Relaxed point defects in PAs3Sb2In6 (P1)

Each is one defect in a periodic cell, named by the atoms that it adds and removes. Nearby atoms may have rearranged, and its site needn't be the most stable one. Unless it was free, the lattice is the bulk crystal's, which may come from another functional.

One interstitial As atom (As13In24P4Sb8, charge +3), loosely relaxed in r2SCAN+rVV10:
49
Lattice="7.561 0.0012 -7.183 -7.5614 -0.0015 -7.1835 0.0021 13.095 -7.183" pbc="T T T"
In 0.678 11.86 -18.748
As -0.638 9.742 -17.938
As 3.162 12.02 -17.922
In -0.504 5.439 -15.336
In -0.73 9.777 -15.304
In 3.261 11.934 -15.291
In -4.281 12.024 -15.264
In 3.032 7.809 -15.154
P 0.61 3.341 -14.389
As 0.525 7.659 -14.382
P 4.385 9.826 -14.382
Sb -6.924 11.971 -14.352
P -3.067 9.998 -14.305
Sb 0.635 12.02 -14.346
In 4.609 10.072 -11.868
In 0.626 3.292 -11.845
In -7.076 7.609 -11.785
In 0.455 7.648 -11.759
In -3.08 9.967 -11.75
In -3.266 1.011 -11.652
In 4.629 5.269 -11.677
In 0.687 11.837 -11.562
In -3.195 5.339 -11.5
As -0.621 5.413 -10.892
As -4.465 3.185 -10.804
Sb -4.463 7.716 -10.793
Sb -0.645 1.08 -10.731
As 3.058 3.256 -10.688
Sb 3.13 7.695 -10.744
As -0.68 9.779 -10.748
As 3.172 11.926 -10.723
As 2.52 5.415 -9.411
In -4.59 3.222 -8.155
In -0.505 5.431 -8.216
In -0.785 9.758 -8.124
In 6.955 1.26 -7.975
In -0.713 1.27 -7.941
In 3.003 2.83 -7.936
In 3.069 8.091 -7.845
Sb -3.171 5.457 -7.254
Sb 4.328 5.465 -7.324
As -3.241 1.176 -7.185
P 0.608 3.33 -7.214
As 0.538 7.658 -7.232
As 4.491 0.927 -7.1
In 0.685 3.339 -4.659
In -3.169 0.98 -4.573
Sb -0.593 1.11 -3.578
As -0.513 5.418 -3.594

One interstitial As atom (As13In24P4Sb8, charge -1), loosely relaxed in r2SCAN+rVV10:
49
Lattice="7.561 0.0012 -7.183 -7.5614 -0.0015 -7.1835 0.0021 13.095 -7.183" pbc="T T T"
In 0.664 11.767 -18.748
As -0.75 9.734 -17.925
As 3.045 11.682 -17.687
In -0.399 5.504 -15.386
In -4.335 11.87 -15.365
In -0.796 9.813 -15.272
In 3.112 7.964 -15.179
In 3.127 11.917 -15.059
P 0.72 3.421 -14.408
As 0.607 7.739 -14.405
P -3.223 9.714 -14.448
Sb -2.991 5.423 -14.341
P 4.458 9.907 -14.286
Sb 0.433 12.185 -14.34
As -2.685 12.94 -13.713
In 0.696 3.421 -11.853
In -3.155 9.886 -11.899
In -3.318 1.057 -11.786
In 0.465 7.621 -11.763
In 4.474 5.23 -11.734
In -7.095 7.615 -11.747
In 4.389 9.828 -11.734
In -3.145 5.278 -11.531
In 0.578 11.936 -11.544
Sb -0.626 1.109 -10.961
As -4.539 3.178 -10.842
As 3.102 3.17 -10.82
As -0.621 5.434 -10.789
Sb 3.093 7.531 -10.799
Sb -4.456 7.649 -10.795
As -0.736 9.776 -10.823
As 3.131 11.965 -10.819
In -0.475 1.622 -8.257
In -4.482 3.242 -8.223
In 3.217 3.239 -8.177
In -0.781 9.789 -8.173
In -0.443 5.528 -8.139
In 3.107 7.651 -8
In 6.956 1.338 -7.886
P 0.89 3.531 -7.251
Sb -3.142 5.605 -7.322
As 4.387 1.07 -7.24
As 0.595 7.735 -7.205
Sb 0.629 11.992 -7.181
As -2.529 2.274 -6.836
In 0.582 3.303 -4.721
In -3.485 0.784 -4.224
As -0.614 5.409 -3.663
Sb -0.738 1.153 -3.487

One interstitial As atom (As13In24P4Sb8, charge -3), relaxed in r2SCAN+rVV10:
49
Lattice="7.561 0.0012 -7.183 -7.5614 -0.0015 -7.1835 0.0021 13.095 -7.183" pbc="T T T"
In 0.761 11.978 -19.039
As -0.62 9.907 -17.939
In -0.656 5.735 -15.436
In -0.811 9.922 -15.278
In 3.445 11.969 -15.298
In 3.001 7.781 -15.121
In -4.363 12.259 -15.111
P 0.484 3.752 -14.518
As 0.489 7.811 -14.363
P -3.229 10 -14.388
Sb -3.172 5.625 -14.264
P 4.34 9.77 -14.317
Sb 0.829 11.962 -14.246
In 0.799 3.289 -12.004
In -3.154 9.926 -11.831
In 0.451 7.566 -11.731
In -7.104 7.708 -11.741
In 4.49 9.953 -11.73
In -3.259 1.079 -11.643
In 4.444 5.357 -11.6
In -3.052 5.315 -11.447
In 0.684 11.926 -11.402
Sb -0.579 1.137 -10.788
Sb -4.454 7.673 -10.756
Sb 3.111 7.701 -10.77
As -0.735 9.729 -10.848
As -4.337 12.02 -10.768
As -4.446 3.218 -10.66
As 3.164 3.265 -10.711
As -0.519 5.33 -10.746
As 3.205 12.013 -10.641
In -0.981 9.348 -8.247
In 3.261 3.26 -8.062
In -0.494 5.27 -8.081
In -0.191 1.248 -8.014
In -4.618 3.001 -7.972
In 3.022 7.932 -7.962
In 7.147 1.295 -7.763
Sb 0.395 11.534 -7.43
As -2.634 1.183 -7.306
Sb -3.209 5.378 -7.223
As 0.534 7.505 -7.194
As 4.523 1.107 -7.117
P 0.885 3.338 -7.12
As -5.659 1.088 -6.318
In -3.288 1.119 -4.71
In 0.71 3.324 -4.547
As -0.604 5.497 -3.685
Sb -0.68 1.159 -3.435

One interstitial As atom (As13In24P4Sb8, charge +2, atomic moments summing to 0.5 μB), loosely relaxed in r2SCAN+rVV10:
49
Lattice="7.561 0.0012 -7.183 -7.5614 -0.0015 -7.1835 0.0021 13.095 -7.183" pbc="T T T"
In 0.654 11.866 -18.741
As -0.658 9.749 -17.943
As 3.145 11.991 -17.932
In -0.509 5.431 -15.339
In -0.71 9.76 -15.309
In 3.261 11.927 -15.302
In -4.286 12.008 -15.268
In 3.065 7.787 -15.144
P 0.628 3.343 -14.387
As 0.548 7.642 -14.383
P 4.376 9.832 -14.366
P -3.064 9.972 -14.33
Sb 0.635 12.01 -14.337
In 0.629 3.305 -11.837
In -7.091 7.601 -11.763
In 0.452 7.64 -11.753
In -3.095 9.951 -11.772
In 4.557 10.07 -11.833
In -3.285 1.061 -11.672
In 4.557 5.31 -11.735
In 0.685 11.835 -11.544
In -3.202 5.351 -11.446
As -0.626 5.415 -10.885
As -4.51 3.203 -10.793
Sb -4.479 7.73 -10.777
Sb 3.129 7.752 -10.814
Sb -0.668 1.098 -10.731
As 3.061 3.224 -10.744
As -0.698 9.773 -10.748
As 3.174 11.983 -10.726
As 2.73 5.424 -9.379
In -0.338 5.429 -8.252
In -4.565 3.222 -8.146
In -0.806 9.757 -8.116
In 6.955 1.269 -7.973
In 2.991 2.861 -7.959
In -0.744 1.247 -7.935
In 3.083 8.049 -7.883
Sb -3.069 5.447 -7.334
As -3.258 1.151 -7.164
P 0.595 3.281 -7.195
Sb 4.372 5.435 -7.219
As 0.556 7.686 -7.212
Sb 0.629 11.972 -7.166
As 4.476 0.942 -7.122
In 0.64 3.34 -4.643
In -3.221 0.996 -4.537
Sb -0.622 1.097 -3.575
As -0.583 5.418 -3.602

One interstitial As atom (As13In24P4Sb8, charge -2, atomic moments summing to 0.5 μB), loosely relaxed in r2SCAN+rVV10:
49
Lattice="7.561 0.0012 -7.183 -7.5614 -0.0015 -7.1835 0.0021 13.095 -7.183" pbc="T T T"
In 0.775 11.92 -18.939
As -0.632 9.865 -17.927
In -0.647 5.703 -15.412
In -0.788 9.896 -15.273
In 3.403 11.985 -15.282
In -4.286 12.207 -15.151
In 3.001 7.782 -15.123
P 0.488 3.682 -14.512
P -3.195 9.978 -14.375
Sb -3.18 5.61 -14.278
As 0.496 7.788 -14.348
P 4.303 9.792 -14.3
Sb 0.78 12.004 -14.265
In 0.788 3.248 -11.991
In -3.134 9.915 -11.819
In -3.253 1.077 -11.661
In 0.457 7.561 -11.716
In -7.099 7.685 -11.743
In 4.484 9.94 -11.722
In 4.445 5.348 -11.605
In -3.051 5.324 -11.462
In 0.699 11.905 -11.429
Sb -0.581 1.106 -10.775
As -0.517 5.319 -10.767
Sb -4.453 7.673 -10.756
Sb 3.115 7.689 -10.767
As -0.716 9.734 -10.826
As -4.439 3.219 -10.697
As 3.155 3.252 -10.726
As -4.317 12.002 -10.749
As 3.212 12.013 -10.659
In -1.027 9.448 -8.23
In 3.229 3.259 -8.071
In -0.486 5.352 -8.11
In -0.242 1.317 -8.001
In -4.619 3.045 -8.028
In 3.032 7.932 -7.967
In 7.108 1.293 -7.828
Sb 0.482 11.583 -7.362
As -2.71 1.206 -7.288
Sb -3.193 5.394 -7.226
As 0.525 7.602 -7.201
As 4.505 1.112 -7.131
P 0.851 3.402 -7.124
As -5.616 1.011 -6.354
In -3.27 1.101 -4.653
In 0.709 3.346 -4.553
As -0.61 5.488 -3.666
Sb -0.656 1.144 -3.478

One interstitial P atom (As12In24P5Sb8, charge +1), loosely relaxed in r2SCAN+rVV10:
49
Lattice="7.561 0.0012 -7.183 -7.5614 -0.0015 -7.1835 0.0021 13.095 -7.183" pbc="T T T"
In 0.664 11.982 -18.778
As -0.684 9.866 -18.009
In -0.796 9.675 -15.384
In -4.481 11.762 -15.371
In 3.279 11.896 -15.355
In 3.042 7.745 -15.158
In -0.539 5.491 -15.15
P 0.64 3.358 -14.376
P -3.159 9.8 -14.411
P 4.331 9.79 -14.377
Sb 0.641 11.854 -14.414
As 0.558 7.69 -14.311
In -3.104 9.81 -11.859
In -3.211 0.944 -11.789
In 0.691 3.383 -11.793
In 4.445 9.814 -11.821
In -7.063 7.724 -11.74
In 0.55 7.701 -11.674
In 4.499 5.199 -11.572
In 0.706 11.845 -11.64
In -3.011 5.284 -11.504
As 3.111 3.129 -10.773
Sb -4.43 7.595 -10.772
Sb 3.184 7.573 -10.753
As -0.714 9.823 -10.769
As -4.388 11.846 -10.799
As 3.19 11.901 -10.823
Sb -0.647 1.19 -10.678
As -0.512 5.481 -10.742
As -4.212 3.11 -10.632
As 6.902 5.646 -10.603
In 6.892 1.392 -8.111
In 3.029 3.092 -8.124
In -0.478 5.597 -8.098
In -0.878 9.765 -8.136
In -4.487 3.107 -7.996
In 3.107 7.751 -7.962
In -0.989 0.891 -7.896
As 4.399 1.025 -7.271
Sb 0.465 12.037 -7.262
As -3.498 0.832 -7.15
Sb -3.131 5.419 -7.168
As 0.581 7.802 -7.189
Sb 4.373 5.373 -7.122
P 0.934 3.851 -6.815
P -0.817 2.722 -6.134
In -3.302 0.93 -4.519
In 1.068 3.939 -4.258
Sb -0.525 1.254 -3.891

One interstitial P atom (As12In24P5Sb8, charge -1), relaxed in r2SCAN+rVV10:
49
Lattice="7.561 0.0012 -7.183 -7.5614 -0.0015 -7.1835 0.0021 13.095 -7.183" pbc="T T T"
In 0.73 11.821 -18.951
As -0.606 9.756 -18.02
In 0.037 5.546 -15.451
In -0.751 9.792 -15.373
In 3.24 11.873 -15.365
In -4.45 11.856 -15.296
In 3.202 7.72 -15.07
P 0.848 3.371 -14.381
P -3.13 9.83 -14.394
P 4.429 9.845 -14.388
Sb 0.618 12.013 -14.361
As 0.652 7.793 -14.332
In 0.677 3.303 -11.854
In -6.872 7.711 -11.902
In -3.007 9.87 -11.826
In 4.52 9.871 -11.831
In -3.249 0.995 -11.727
In 0.564 7.586 -11.691
In 0.73 11.861 -11.548
In -3.07 5.274 -11.443
In 4.724 5.211 -11.03
Sb -0.613 1.031 -10.837
As 3.062 3.134 -10.823
As -0.544 5.39 -10.787
Sb 3.239 7.603 -10.794
As -0.61 9.765 -10.777
As -4.358 11.902 -10.829
As 3.232 11.904 -10.769
As -4.402 3.129 -10.735
Sb -4.325 7.678 -10.71
P 5.336 4.55 -8.526
In 6.444 2.074 -8.179
In 2.702 2.903 -8.217
In -0.83 1.164 -8.052
In -4.365 3.106 -8.087
In -0.571 5.481 -8.11
In -0.753 9.927 -8.127
In 3.068 7.849 -8.024
P 0.386 3.231 -7.274
As 0.534 7.779 -7.327
Sb 0.458 12.311 -7.332
As -3.26 0.915 -7.195
As 4.23 1.011 -7.186
Sb 3.621 5.322 -6.918
Sb -3.105 5.359 -6.919
In 0.789 3.28 -4.755
In -3.26 1.006 -4.565
As -0.18 5.483 -3.767
Sb -0.628 1.143 -3.611

One interstitial P atom (As12In24P5Sb8, charge -3), relaxed in r2SCAN+rVV10:
49
Lattice="7.561 0.0012 -7.183 -7.5614 -0.0015 -7.1835 0.0021 13.095 -7.183" pbc="T T T"
In 0.663 11.916 -18.628
As -0.743 9.71 -18.062
As 3.181 12.006 -17.85
In -1.001 9.344 -15.456
In -0.503 5.249 -15.321
In -4.139 11.965 -15.339
In 3.009 7.921 -15.184
In 3.194 12.286 -15.123
Sb 0.411 11.514 -14.648
As 0.517 7.487 -14.42
P -3.243 9.764 -14.354
P 4.322 9.998 -14.434
P 0.881 3.328 -14.338
Sb -6.752 11.929 -14.292
In 4.404 9.905 -11.878
In 0.78 12.006 -11.91
In 0.693 3.291 -11.758
In 0.431 7.687 -11.78
In -3.087 9.948 -11.765
In -3.132 5.345 -11.646
In 4.493 5.289 -11.48
As -0.621 5.471 -10.897
As -4.42 3.253 -10.756
Sb -4.463 7.688 -10.812
Sb 3.09 7.656 -10.807
As -0.622 9.909 -10.819
As 3.221 12.001 -10.81
Sb -0.729 1.135 -10.667
As 3.097 3.196 -10.68
In -0.662 5.698 -8.276
In -0.827 9.886 -8.162
In -4.306 3.238 -8.105
In 2.933 2.953 -7.977
In 2.995 7.765 -7.983
In -0.373 1.234 -7.809
P 0.474 3.698 -7.374
As 4.941 1.183 -7.345
Sb 4.342 5.358 -7.268
As -3.026 1.089 -7.169
As 0.481 7.784 -7.221
Sb -3.185 5.606 -7.119
P 1.919 1.069 -6.387
In 0.791 3.215 -4.878
In 4.192 1.112 -4.786
In 0.436 7.541 -4.581
In -3.297 1.064 -4.518
Sb -0.611 1.11 -3.643
As -0.526 5.289 -3.621
In -0.178 1.233 -0.874

One interstitial P atom (As12In24P5Sb8, charge -2, atomic moments summing to 0.5 μB), loosely relaxed in r2SCAN+rVV10:
49
Lattice="7.561 0.0012 -7.183 -7.5614 -0.0015 -7.1835 0.0021 13.095 -7.183" pbc="T T T"
In 0.68 11.9 -18.651
As -0.724 9.718 -18.044
As 3.193 12.001 -17.871
In -1.034 9.443 -15.442
In -0.5 5.331 -15.349
In -4.174 11.975 -15.322
In 3.022 7.917 -15.19
In 3.266 12.226 -15.17
Sb 0.49 11.581 -14.574
As 0.512 7.582 -14.425
P 4.354 9.972 -14.421
P 0.841 3.387 -14.344
P -3.273 9.778 -14.342
Sb -6.796 11.976 -14.307
In 4.422 9.891 -11.866
In 0.691 3.316 -11.768
In 0.445 7.669 -11.779
In -3.092 9.931 -11.762
In 0.78 11.94 -11.8
In -3.125 5.333 -11.652
In 4.501 5.296 -11.494
As -0.622 5.467 -10.882
As -4.422 3.237 -10.772
Sb -4.457 7.672 -10.811
Sb 3.097 7.652 -10.804
As -0.637 9.864 -10.8
As 3.236 11.977 -10.791
Sb -0.701 1.124 -10.704
As 3.103 3.195 -10.722
In -0.663 5.678 -8.26
In -4.344 3.23 -8.116
In -0.803 9.868 -8.15
In 7.325 1.299 -8.045
In 2.924 2.993 -8.044
In 2.996 7.759 -7.985
In -0.423 1.261 -7.867
P 0.479 3.653 -7.37
As 4.856 1.196 -7.324
Sb 4.354 5.365 -7.272
As -3.049 1.092 -7.179
As 0.488 7.766 -7.205
Sb -3.197 5.586 -7.131
P 1.949 0.997 -6.428
In 0.793 3.182 -4.869
In 4.22 1.08 -4.721
In 0.443 7.539 -4.567
In -3.286 1.059 -4.532
Sb -0.611 1.09 -3.632
As -0.519 5.281 -3.639

In in place of one Sb atom (As12In25P4Sb7, charge +2, atomic moments summing to 1 μB), relaxed in r2SCAN+rVV10:
48
Lattice="7.561 0.0012 -7.183 -7.5614 -0.0015 -7.1835 0.0021 13.095 -7.183" pbc="T T T"
In 0.766 11.926 -18.755
As -0.592 9.799 -17.955
In -0.487 5.42 -15.273
In -0.733 9.724 -15.309
In -4.241 11.936 -15.311
In 3.306 11.95 -15.284
In 3.111 7.814 -15.109
P 0.655 3.325 -14.354
As 0.587 7.645 -14.366
P -3.117 9.84 -14.388
P 4.432 9.852 -14.35
Sb 0.645 11.989 -14.351
In 0.647 3.396 -11.786
In -3.072 9.908 -11.843
In 4.54 9.9 -11.795
In -3.265 1.076 -11.736
In -7.022 7.627 -11.737
In 0.516 7.647 -11.732
In -3.128 5.345 -11.57
In 4.446 5.354 -11.566
In 0.78 11.8 -11.552
Sb -0.636 1.13 -10.78
As -4.52 3.192 -10.776
As 3.076 3.268 -10.751
As -0.622 5.464 -10.77
Sb 3.147 7.696 -10.764
As -4.268 11.982 -10.758
As 3.261 11.966 -10.769
As 6.95 5.439 -10.74
Sb -4.414 7.693 -10.731
As -0.695 9.772 -10.748
In -4.536 3.197 -8.124
In 3.038 3.173 -8.108
In -0.498 5.431 -8.137
In -0.76 9.697 -8.105
In -0.683 1.24 -7.99
In 3.111 7.805 -7.97
In 6.911 1.273 -7.878
As -3.208 1.094 -7.22
As 4.367 1.085 -7.202
P 0.625 3.305 -7.231
Sb -3.14 5.434 -7.183
Sb 4.414 5.43 -7.181
As 0.595 7.628 -7.182
Sb 0.663 11.958 -7.209
In 0.708 3.527 -4.72
In -3.362 1.157 -4.605
In -0.638 1.084 -3.559

In in place of one Sb atom (As12In25P4Sb7, charge -4), relaxed in r2SCAN+rVV10:
48
Lattice="7.561 0.0012 -7.183 -7.5614 -0.0015 -7.1835 0.0021 13.095 -7.183" pbc="T T T"
In 0.613 11.771 -18.857
As -0.726 9.699 -17.939
In 3.708 12.107 -15.473
In -0.488 5.509 -15.365
In -0.692 9.871 -15.258
In -4.309 11.992 -15.317
In 3.125 7.809 -15.137
Sb 0.889 12.066 -14.487
As 0.586 7.705 -14.368
P -3.107 9.918 -14.355
P 4.455 9.866 -14.396
P 0.786 3.529 -14.293
Sb -3.133 5.444 -14.334
In 0.746 3.356 -11.762
In 4.425 9.89 -11.826
In -3.119 9.977 -11.75
In -7.128 7.473 -11.655
In 0.412 7.534 -11.715
In 0.703 12.258 -11.667
In -3.344 1.19 -11.622
In -3.198 5.209 -11.498
In 4.488 5.338 -11.429
Sb -0.642 1.09 -10.856
As -0.593 9.811 -10.863
As -4.466 12.124 -10.933
As -4.778 3.23 -10.786
As 3.162 3.173 -10.754
Sb -4.446 7.66 -10.774
As 3.21 11.979 -10.795
As -0.656 5.357 -10.731
Sb 3.063 7.668 -10.735
In -1.436 12.631 -9.852
In 6.947 1.725 -8.249
In -4.428 3.251 -8.181
In -0.709 9.724 -8.186
In -0.591 1.297 -8.065
In 2.936 3.192 -8.094
In -0.411 5.371 -8.077
In 3.148 7.837 -7.903
As -3.144 1.112 -7.274
Sb 0.566 12.109 -7.279
As 4.455 1.285 -7.073
Sb -3.077 5.485 -7.099
As 0.614 7.643 -7.146
P 0.617 3.293 -7.033
In -2.875 1.185 -4.605
In 0.065 2.3 -4.279
As -0.53 5.167 -3.617

In in place of one Sb atom (As12In25P4Sb7, charge +3, atomic moments summing to 0.5 μB), relaxed in r2SCAN+rVV10:
48
Lattice="7.561 0.0012 -7.183 -7.5614 -0.0015 -7.1835 0.0021 13.095 -7.183" pbc="T T T"
In 0.752 11.944 -18.779
As -0.565 9.818 -17.949
In -0.508 5.442 -15.288
In -0.727 9.738 -15.292
In 3.268 11.923 -15.272
In -4.192 11.958 -15.309
In 3.1 7.817 -15.107
P 0.648 3.317 -14.427
Sb -3.152 5.443 -14.351
As 0.581 7.647 -14.365
P -3.12 9.84 -14.402
P 4.419 9.85 -14.334
Sb 0.62 12.016 -14.287
In -3.082 9.911 -11.863
In -3.249 1.095 -11.799
In 0.619 3.4 -11.831
In 4.568 9.882 -11.781
In -7.014 7.638 -11.736
In 0.522 7.64 -11.735
In -3.121 5.361 -11.556
In 4.449 5.367 -11.593
In 0.865 11.695 -11.487
Sb -0.641 1.137 -10.788
As -4.483 3.185 -10.78
As 3.035 3.314 -10.767
As -0.613 5.46 -10.774
Sb 3.148 7.7 -10.764
As -4.303 11.96 -10.754
As 3.332 11.986 -10.774
As 6.941 5.458 -10.745
Sb -4.409 7.704 -10.728
As -0.718 9.75 -10.745
In -4.506 3.18 -8.121
In 3.009 3.229 -8.125
In -0.496 5.422 -8.134
In -0.793 9.656 -8.109
In -0.691 1.258 -7.988
In 3.1 7.807 -7.975
In 6.908 1.219 -7.695
As 4.337 1.097 -7.288
Sb 0.686 11.913 -7.26
As -3.193 1.1 -7.155
P 0.619 3.304 -7.199
Sb -3.143 5.439 -7.204
As 0.591 7.621 -7.178
In 0.748 3.573 -4.687
In -3.43 1.166 -4.527
In -0.617 1.013 -3.692

In in place of one Sb atom (As12In25P4Sb7, charge +1, atomic moments summing to 0.5 μB), relaxed in r2SCAN+rVV10:
48
Lattice="7.561 0.0012 -7.183 -7.5614 -0.0015 -7.1835 0.0021 13.095 -7.183" pbc="T T T"
In 0.802 11.919 -18.734
As -0.572 9.798 -17.939
In -0.494 5.407 -15.283
In -0.722 9.737 -15.284
In -4.234 11.938 -15.309
In 3.288 11.956 -15.289
In 3.111 7.804 -15.117
P 0.641 3.302 -14.376
As 0.588 7.632 -14.37
P -3.112 9.841 -14.369
P 4.435 9.851 -14.365
Sb -6.885 11.927 -14.358
Sb 0.651 11.991 -14.291
In 0.625 3.387 -11.804
In -3.053 9.932 -11.812
In 4.572 9.895 -11.807
In -3.283 1.073 -11.724
In -7.018 7.63 -11.736
In 0.514 7.634 -11.733
In -3.147 5.335 -11.567
In 4.424 5.361 -11.558
In 0.788 11.895 -11.437
Sb -0.643 1.114 -10.787
As -4.584 3.188 -10.807
As 3.03 3.292 -10.758
As -0.643 5.457 -10.791
As 6.934 5.46 -10.753
Sb 3.144 7.712 -10.766
As -0.652 9.777 -10.767
As 3.306 11.936 -10.767
As -4.231 12.044 -10.767
Sb -4.412 7.697 -10.743
In -4.547 3.178 -8.154
In -0.509 5.424 -8.155
In 3.039 3.165 -8.118
In -0.756 9.692 -8.129
In -0.689 1.219 -7.989
In 3.111 7.808 -7.965
In 6.924 1.214 -7.898
P 0.619 3.301 -7.258
As -3.218 1.101 -7.216
As 4.374 1.082 -7.196
Sb -3.149 5.418 -7.186
Sb 4.41 5.427 -7.185
As 0.59 7.621 -7.192
In 0.6 3.486 -4.741
In -3.249 1.257 -4.579
In -0.62 1.077 -3.567

In in place of one Sb atom (As12In25P4Sb7, charge -1, atomic moments summing to 0.5 μB), relaxed in r2SCAN+rVV10:
48
Lattice="7.561 0.0012 -7.183 -7.5614 -0.0015 -7.1835 0.0021 13.095 -7.183" pbc="T T T"
In 0.692 11.882 -18.736
As -0.668 9.771 -17.985
In -0.47 5.442 -15.301
In -0.764 9.747 -15.337
In -4.267 11.963 -15.302
In 3.302 12.007 -15.31
In 3.156 7.783 -15.077
P 0.64 3.307 -14.39
Sb -3.132 5.457 -14.372
As 0.581 7.693 -14.41
P -3.132 9.866 -14.382
P 4.417 9.915 -14.394
Sb -6.918 11.988 -14.366
Sb 0.648 11.989 -14.36
In 0.683 3.351 -11.827
In -7.05 7.602 -11.758
In 0.526 7.632 -11.765
In -3.102 9.876 -11.81
In 4.467 9.904 -11.832
In -3.283 1.081 -11.682
In 4.421 5.197 -11.612
In -3.065 5.359 -11.558
In 0.684 11.865 -11.545
As -0.536 5.439 -10.812
Sb 3.172 7.632 -10.813
As -0.677 9.764 -10.769
As -4.353 11.961 -10.776
As 3.199 11.965 -10.768
Sb -0.643 1.129 -10.743
As 3.068 3.161 -10.707
As -4.432 3.259 -10.736
Sb -4.443 7.677 -10.742
In -4.501 3.201 -8.052
In 3.035 3.179 -8.066
In -0.562 5.407 -8.145
In -0.752 9.71 -8.107
In 6.882 1.262 -7.964
In 3.116 7.83 -7.998
In -0.641 1.29 -7.923
As -3.18 1.078 -7.186
P 0.67 3.342 -7.168
In -3.114 5.483 -7.192
As 0.612 7.626 -7.221
As 4.378 1.11 -7.149
In 0.705 3.394 -4.599
In -3.278 1.058 -4.542
Sb -0.633 1.134 -3.591
As -0.62 5.439 -3.593

In in place of one Sb atom (As12In25P4Sb7, charge -3, atomic moments summing to 0.5 μB), loosely relaxed in r2SCAN+rVV10:
48
Lattice="7.561 0.0012 -7.183 -7.5614 -0.0015 -7.1835 0.0021 13.095 -7.183" pbc="T T T"
In 0.678 11.76 -18.809
As -0.705 9.679 -17.968
In -0.492 5.502 -15.37
In 3.508 12.102 -15.42
In -0.721 9.805 -15.298
In -4.303 11.979 -15.321
In 3.126 7.816 -15.141
Sb 0.781 12.047 -14.489
As 0.585 7.693 -14.364
P -3.115 9.9 -14.361
P 4.456 9.895 -14.435
P 0.782 3.53 -14.289
Sb -3.136 5.433 -14.333
In 4.445 9.895 -11.859
In 0.736 3.366 -11.757
In -3.07 9.974 -11.759
In -7.097 7.462 -11.687
In 0.418 7.526 -11.703
In 0.765 12.221 -11.672
In -3.313 1.174 -11.636
In -3.2 5.217 -11.501
In 4.488 5.342 -11.428
Sb -0.616 1.081 -10.859
As -0.546 9.833 -10.881
As -4.377 12.146 -10.914
As -4.774 3.202 -10.808
Sb -4.426 7.674 -10.776
Sb 3.08 7.679 -10.755
As 3.251 11.974 -10.797
As 3.129 3.211 -10.704
As -0.665 5.352 -10.705
In -1.428 12.741 -9.944
In 6.988 1.685 -8.193
In -4.447 3.246 -8.198
In -0.695 9.775 -8.201
In -0.619 1.32 -8.078
In 2.93 3.167 -8.034
In -0.43 5.355 -8.04
In 3.135 7.825 -7.923
As -3.164 1.117 -7.285
As 0.594 7.659 -7.176
Sb 0.593 12.125 -7.237
As 4.47 1.223 -7.098
Sb -3.099 5.472 -7.098
P 0.599 3.263 -6.974
In -2.925 1.29 -4.636
In 0.048 2.323 -4.206
As -0.526 5.16 -3.623

In in place of one As atom (As11In25P4Sb8, charge +2), relaxed in r2SCAN+rVV10:
48
Lattice="7.561 0.0012 -7.183 -7.5614 -0.0015 -7.1835 0.0021 13.095 -7.183" pbc="T T T"
In 0.647 11.916 -18.727
As -0.652 9.786 -17.968
In -4.307 11.699 -15.396
In -0.574 5.5 -15.319
In -0.714 9.698 -15.331
In 3.41 11.919 -15.32
In 3.12 7.799 -15.138
P 0.476 3.396 -14.358
As 0.603 7.642 -14.37
P -3.089 9.763 -14.365
P 4.51 9.825 -14.38
Sb 0.795 11.863 -14.356
Sb -6.897 12.053 -14.369
In 0.63 3.395 -11.79
In -3.065 9.902 -11.804
In 4.504 9.919 -11.82
In -3.263 1.146 -11.727
In -7.035 7.636 -11.725
In 0.522 7.646 -11.74
In 4.496 5.395 -11.587
In -3.091 5.366 -11.533
In 0.718 11.862 -11.546
As -4.467 3.274 -10.759
As 3.073 3.329 -10.78
As -0.588 5.477 -10.78
Sb -4.418 7.702 -10.753
Sb 3.144 7.71 -10.779
As -0.655 9.792 -10.771
As -4.378 11.968 -10.811
As 3.241 12.006 -10.81
Sb -0.651 1.15 -10.704
In -4.758 3.236 -8.104
In 3.01 3.166 -8.115
In -0.521 5.408 -8.146
In -0.696 9.711 -8.135
In 6.865 1.31 -7.988
In 3.068 7.758 -7.981
In -0.48 1.117 -7.869
In -3.207 1.146 -7.239
As 4.371 1.09 -7.2
P 0.641 3.321 -7.21
Sb -3.161 5.404 -7.198
Sb 4.365 5.427 -7.166
As 0.574 7.629 -7.181
In 0.713 3.442 -4.649
In -3.278 1.133 -4.218
Sb -0.571 1.154 -3.643
As -0.581 5.466 -3.591

In in place of one As atom (As11In25P4Sb8, charge -2), relaxed in r2SCAN+rVV10:
48
Lattice="7.561 0.0012 -7.183 -7.5614 -0.0015 -7.1835 0.0021 13.095 -7.183" pbc="T T T"
In 0.735 11.846 -18.767
As -0.677 9.778 -17.939
As 3.196 11.935 -17.84
In -4.182 11.948 -15.391
In -0.483 5.49 -15.349
In -0.774 9.771 -15.276
In 3.285 11.948 -15.208
In 3.123 7.85 -15.141
P 0.614 3.418 -14.373
As 0.598 7.691 -14.376
P -3.177 9.79 -14.392
P 4.457 9.852 -14.362
Sb -6.863 11.952 -14.393
Sb 0.618 12.053 -14.399
Sb -3.082 5.475 -14.338
In 0.722 3.372 -11.816
In -3.129 9.92 -11.825
In 4.472 9.882 -11.811
In -3.264 1.062 -11.693
In -7.074 7.621 -11.731
In 0.497 7.612 -11.724
In 4.442 5.288 -11.595
In 0.644 11.903 -11.605
In -3.082 5.327 -11.543
As 3.159 11.929 -10.857
Sb -0.58 1.112 -10.819
As -4.477 3.249 -10.82
Sb 3.139 7.645 -10.773
Sb -4.433 7.669 -10.768
As -0.692 9.776 -10.804
As 3.109 3.227 -10.692
As -0.576 5.422 -10.747
In -4.58 3.149 -8.163
In -0.753 9.771 -8.15
In 3.111 3.234 -8.069
In -0.509 5.435 -8.084
In -0.634 1.402 -8.004
In 3.086 7.76 -7.96
In 6.955 1.283 -7.869
In -3.164 1.096 -7.15
As 4.394 1.103 -7.165
P 0.739 3.384 -7.193
Sb -3.194 5.452 -7.221
As 0.562 7.676 -7.197
In 0.664 3.317 -4.644
In -3.3 1.035 -4.468
As -0.6 5.419 -3.629
Sb -0.646 1.127 -3.482
